Relaxed structures: P42/mnm MgF2(110) on Fd-3m Si(111)

4 cells of MgF2(110) on 6 of Si(111), with [1-10] along [1-21]; the film is strained by +2.5% and −4.8% in the plane and +1.5% along its normal. The learned potential PET-MAD placed the film on the substrate, for up to three pairs of terminations. DFT then relaxed up to 6 Å on each side of the interface, with the rest of the substrate held and the rest of the film rigid, and the same atoms of each slab alone.

The interface (96 F, 6 H, 48 Mg and 96 Si atoms), relaxed in r2SCAN+rVV10:
246
Lattice="0 6.6516 0 -11.5209 0 0 0 0 60.48" pbc="T T F"
H -11.509 0.006 7.709
H -7.669 0.006 7.709
H -3.829 0.006 7.709
H -9.589 3.332 7.709
H -5.749 3.332 7.709
H -1.909 3.332 7.709
Si -11.512 0.004 9.203
Si -7.672 0.004 9.203
Si -3.832 0.004 9.203
Si -9.592 3.33 9.203
Si -5.752 3.33 9.203
Si -1.911 3.33 9.203
Si -9.593 1.111 9.959
Si -5.753 1.111 9.959
Si -1.913 1.111 9.959
Si -11.513 4.437 9.959
Si -7.673 4.437 9.959
Si -3.833 4.437 9.959
Si -9.591 1.112 12.308
Si -5.751 1.112 12.308
Si -1.911 1.112 12.308
Si -11.512 4.438 12.308
Si -7.671 4.438 12.308
Si -3.831 4.438 12.308
Si -11.511 2.22 13.087
Si -7.671 2.22 13.087
Si -3.831 2.22 13.087
Si -9.591 5.546 13.087
Si -5.751 5.546 13.087
Si -1.911 5.546 13.087
Si -7.681 2.217 15.434
Si -3.84 2.217 15.434
Si 0 2.217 15.434
Si -9.601 5.543 15.434
Si -5.76 5.543 15.434
Si -1.92 5.543 15.434
Si -7.681 0 16.218
Si -3.84 0 16.218
Si 0 0 16.218
Si -9.601 3.326 16.218
Si -5.76 3.326 16.218
Si -1.92 3.326 16.218
Si -7.681 0 18.57
Si -3.84 0 18.57
Si 0 0 18.57
Si -9.601 3.326 18.57
Si -5.76 3.326 18.57
Si -1.92 3.326 18.57
Si -9.601 1.109 19.353
Si -5.76 1.109 19.353
Si -1.92 1.109 19.353
Si -7.681 4.434 19.353
Si -3.84 4.434 19.353
Si 0 4.434 19.353
Si -9.601 1.109 21.705
Si -5.76 1.109 21.705
Si -1.92 1.109 21.705
Si -7.681 4.434 21.705
Si -3.84 4.434 21.705
Si 0 4.434 21.705
Si -7.681 2.217 22.489
Si -3.84 2.217 22.489
Si 0 2.217 22.489
Si -9.601 5.543 22.489
Si -5.76 5.543 22.489
Si -1.92 5.543 22.489
Si -7.681 2.217 24.841
Si -3.84 2.217 24.841
Si 0 2.217 24.841
Si -9.601 5.543 24.841
Si -5.76 5.543 24.841
Si -1.92 5.543 24.841
Si -7.681 0 25.625
Si -3.84 0 25.625
Si 0 0 25.625
Si -9.601 3.326 25.625
Si -5.76 3.326 25.625
Si -1.92 3.326 25.625
Si -3.862 0 27.991
Si -9.602 3.347 27.978
Si -5.759 3.324 27.984
Si -1.922 3.345 27.977
Si -11.52 6.632 27.956
Si -7.662 6.648 27.991
Si -9.608 1.114 28.697
Si -1.913 1.111 28.695
Si -5.763 1.132 28.842
Si -7.674 4.427 28.783
Si -3.847 4.431 28.782
Si -0.002 4.434 28.798
Si -9.627 1.026 31.039
Si -1.9 1.023 31.036
Si -7.677 4.548 31.138
Si -3.849 4.548 31.138
Si -0.001 4.567 31.169
Si -5.762 1.075 31.261
Si -0.006 2.272 31.626
Si -7.785 2.277 31.719
Si -3.74 2.278 31.719
Si -5.763 5.524 32.124
Si -9.573 5.571 32.098
Si -1.951 5.568 32.098
F -0.007 2.235 33.493
F -8.451 2.303 33.503
F -3.084 2.303 33.505
F -5.769 2.382 33.77
Mg -8.683 5.616 34.845
Mg -5.769 5.602 34.848
Mg -2.856 5.616 34.846
F -7.247 0.297 34.921
F -4.291 0.297 34.922
Mg -10.058 2.277 34.903
Mg -1.479 2.277 34.904
Mg -0.01 5.601 34.947
F -10.129 0.32 34.968
F -1.41 0.321 34.97
Mg -7.163 2.297 35.021
Mg -4.375 2.297 35.021
F -10.126 4.234 34.966
F -1.414 4.234 34.968
F -7.263 4.29 34.991
F -4.275 4.29 34.991
F -8.663 2.275 36.229
F -2.876 2.275 36.23
F -0.008 2.284 36.186
F -5.769 2.27 36.346
F -8.671 5.628 36.885
F -5.771 5.631 36.882
F -2.87 5.628 36.885
F -0.01 5.611 36.912
F -10.096 0.967 38.215
F -7.22 0.964 38.239
F -4.321 0.964 38.239
F -1.445 0.967 38.215
Mg -8.654 2.29 38.229
Mg -2.887 2.29 38.229
Mg -0.01 2.293 38.204
F -10.093 3.616 38.208
F -7.218 3.619 38.225
F -4.323 3.619 38.226
F -1.448 3.616 38.208
Mg -10.087 5.619 38.222
Mg -7.213 5.618 38.196
Mg -4.329 5.618 38.197
Mg -1.455 5.619 38.222
Mg -5.771 2.29 38.276
F -8.651 5.617 39.541
F -5.771 5.617 39.541
F -2.891 5.617 39.541
F -0.011 5.617 39.541
F -8.651 2.293 40.206
F -5.771 2.293 40.206
F -2.891 2.293 40.206
F -0.011 2.293 40.206
F -10.091 0.293 41.519
F -7.211 0.293 41.519
F -4.331 0.293 41.519
F -1.45 0.293 41.519
Mg -10.091 2.292 41.519
Mg -7.211 2.292 41.519
Mg -4.331 2.292 41.519
Mg -1.451 2.292 41.519
F -10.091 4.29 41.519
F -7.211 4.29 41.519
F -4.331 4.29 41.519
F -1.451 4.29 41.519
Mg -8.651 5.617 41.518
Mg -5.771 5.617 41.518
Mg -2.891 5.617 41.518
Mg -0.01 5.617 41.518
F -8.651 2.291 42.831
F -5.771 2.291 42.831
F -2.891 2.291 42.831
F -0.011 2.291 42.831
F -8.651 5.619 43.496
F -5.771 5.619 43.496
F -2.891 5.619 43.496
F -0.011 5.619 43.496
F -10.091 0.965 44.809
F -7.211 0.965 44.809
F -4.331 0.965 44.809
F -1.451 0.965 44.809
Mg -8.651 2.292 44.809
Mg -5.771 2.292 44.809
Mg -2.891 2.292 44.809
Mg -0.01 2.292 44.809
F -10.091 3.619 44.809
F -7.211 3.619 44.809
F -4.331 3.619 44.809
F -1.45 3.619 44.809
Mg -10.091 5.617 44.809
Mg -7.211 5.617 44.809
Mg -4.331 5.617 44.809
Mg -1.451 5.617 44.809
F -8.651 5.617 46.122
F -5.771 5.617 46.122
F -2.891 5.617 46.122
F -0.011 5.617 46.122
F -8.651 2.293 46.787
F -5.771 2.293 46.787
F -2.891 2.293 46.787
F -0.011 2.293 46.787
F -10.093 0.299 48.115
F -7.213 0.299 48.115
F -4.333 0.299 48.115
F -1.452 0.299 48.115
Mg -10.092 2.293 48.071
Mg -7.211 2.293 48.071
Mg -4.331 2.293 48.071
Mg -1.451 2.293 48.071
F -10.093 4.285 48.113
F -7.213 4.285 48.113
F -4.333 4.285 48.113
F -1.452 4.285 48.113
Mg -8.653 5.617 48.152
Mg -5.773 5.617 48.152
Mg -2.892 5.617 48.152
Mg -0.012 5.617 48.152
F -8.652 2.297 49.395
F -5.771 2.297 49.395
F -2.891 2.297 49.395
F -0.011 2.297 49.395
F -8.649 5.615 50.141
F -5.769 5.615 50.141
F -2.889 5.615 50.141
F -0.009 5.615 50.141
Mg -8.652 2.293 51.308
Mg -5.772 2.293 51.308
Mg -2.892 2.293 51.308
Mg -0.012 2.293 51.308
F -10.093 1.027 51.523
F -7.213 1.027 51.523
F -4.333 1.027 51.523
F -1.453 1.027 51.523
F -10.093 3.558 51.532
F -7.213 3.558 51.532
F -4.333 3.558 51.532
F -1.452 3.558 51.532
Mg -10.09 5.618 51.561
Mg -7.21 5.618 51.561
Mg -4.329 5.618 51.561
Mg -1.449 5.618 51.561
F -8.65 5.622 52.757
F -5.769 5.622 52.757
F -2.889 5.622 52.757
F -0.009 5.622 52.757

The strained slab of P42/mnm MgF2(110) alone (96 F and 48 Mg atoms), relaxed in r2SCAN+rVV10:
144
Lattice="0 6.6516 0 -11.5209 0 0 0 0 33.6" pbc="T T F"
F -8.654 2.294 7.211
F -5.774 2.294 7.211
F -2.894 2.294 7.211
F -0.013 2.294 7.211
F -10.094 0.231 8.444
F -7.214 0.231 8.444
F -4.333 0.231 8.444
F -1.453 0.231 8.444
Mg -10.094 2.293 8.393
Mg -7.214 2.293 8.393
Mg -4.334 2.293 8.393
Mg -1.453 2.293 8.393
F -10.094 4.354 8.446
F -7.214 4.354 8.446
F -4.333 4.354 8.446
F -1.453 4.354 8.446
Mg -8.654 5.619 8.648
Mg -5.774 5.619 8.648
Mg -2.893 5.619 8.648
Mg -0.013 5.619 8.648
F -8.654 2.292 9.825
F -5.774 2.292 9.825
F -2.894 2.292 9.825
F -0.013 2.292 9.825
F -8.654 5.619 10.567
F -5.774 5.619 10.567
F -2.893 5.619 10.567
F -0.013 5.619 10.567
Mg -8.654 2.292 11.808
Mg -5.773 2.292 11.808
Mg -2.893 2.292 11.808
Mg -0.013 2.292 11.808
F -10.094 3.626 11.849
F -7.213 3.626 11.848
F -4.333 3.626 11.848
F -1.453 3.626 11.848
F -10.094 0.959 11.85
F -7.214 0.959 11.85
F -4.333 0.959 11.851
F -1.453 0.959 11.851
Mg -10.094 5.618 11.888
Mg -7.214 5.618 11.888
Mg -4.333 5.618 11.888
Mg -1.453 5.618 11.888
F -8.654 5.617 13.176
F -5.774 5.617 13.176
F -2.893 5.617 13.176
F -0.013 5.617 13.176
F -8.654 2.293 13.841
F -5.773 2.293 13.841
F -2.893 2.293 13.841
F -0.013 2.293 13.841
F -10.094 0.293 15.154
F -7.213 0.293 15.154
F -4.333 0.293 15.154
F -1.453 0.293 15.154
Mg -10.094 2.292 15.154
Mg -7.213 2.292 15.154
Mg -4.333 2.292 15.154
Mg -1.453 2.292 15.154
F -10.094 4.29 15.154
F -7.214 4.29 15.154
F -4.333 4.29 15.154
F -1.453 4.29 15.154
Mg -8.653 5.618 15.154
Mg -5.773 5.618 15.154
Mg -2.893 5.618 15.154
Mg -0.013 5.618 15.154
F -8.654 2.291 16.467
F -5.774 2.291 16.467
F -2.893 2.291 16.467
F -0.013 2.291 16.467
F -8.654 5.619 17.132
F -5.773 5.619 17.132
F -2.893 5.619 17.132
F -0.013 5.619 17.132
F -10.094 0.965 18.445
F -7.214 0.965 18.445
F -4.333 0.965 18.445
F -1.453 0.965 18.445
Mg -8.653 2.292 18.445
Mg -5.773 2.292 18.445
Mg -2.893 2.292 18.445
Mg -0.013 2.292 18.445
F -10.094 3.619 18.445
F -7.213 3.619 18.445
F -4.333 3.619 18.445
F -1.453 3.619 18.445
Mg -10.094 5.618 18.445
Mg -7.213 5.618 18.445
Mg -4.333 5.618 18.445
Mg -1.453 5.618 18.445
F -8.654 5.617 19.757
F -5.774 5.617 19.757
F -2.893 5.617 19.757
F -0.013 5.617 19.757
F -8.654 2.293 20.422
F -5.773 2.293 20.422
F -2.893 2.293 20.422
F -0.013 2.293 20.422
Mg -10.094 2.293 21.707
Mg -7.214 2.293 21.707
Mg -4.334 2.293 21.707
Mg -1.453 2.293 21.707
F -10.096 4.285 21.748
F -7.215 4.285 21.748
F -4.335 4.285 21.748
F -1.455 4.285 21.748
F -10.096 0.299 21.751
F -7.215 0.299 21.751
F -4.335 0.299 21.751
F -1.455 0.299 21.751
Mg -8.655 5.617 21.788
Mg -5.775 5.617 21.788
Mg -2.895 5.617 21.788
Mg -0.015 5.617 21.788
F -8.654 2.297 23.03
F -5.774 2.297 23.03
F -2.893 2.297 23.03
F -0.013 2.297 23.03
F -8.652 5.615 23.776
F -5.771 5.615 23.776
F -2.891 5.615 23.776
F -0.011 5.615 23.776
Mg -8.655 2.293 24.943
Mg -5.775 2.293 24.943
Mg -2.894 2.293 24.943
Mg -0.014 2.293 24.943
F -10.096 1.027 25.159
F -7.216 1.027 25.159
F -4.335 1.027 25.159
F -1.455 1.027 25.159
F -10.096 3.558 25.167
F -7.215 3.558 25.167
F -4.335 3.558 25.167
F -1.455 3.558 25.167
Mg -10.092 5.618 25.196
Mg -7.212 5.618 25.196
Mg -4.332 5.618 25.196
Mg -1.452 5.618 25.196
F -8.652 5.623 26.392
F -5.772 5.623 26.392
F -2.892 5.623 26.392
F -0.011 5.623 26.392
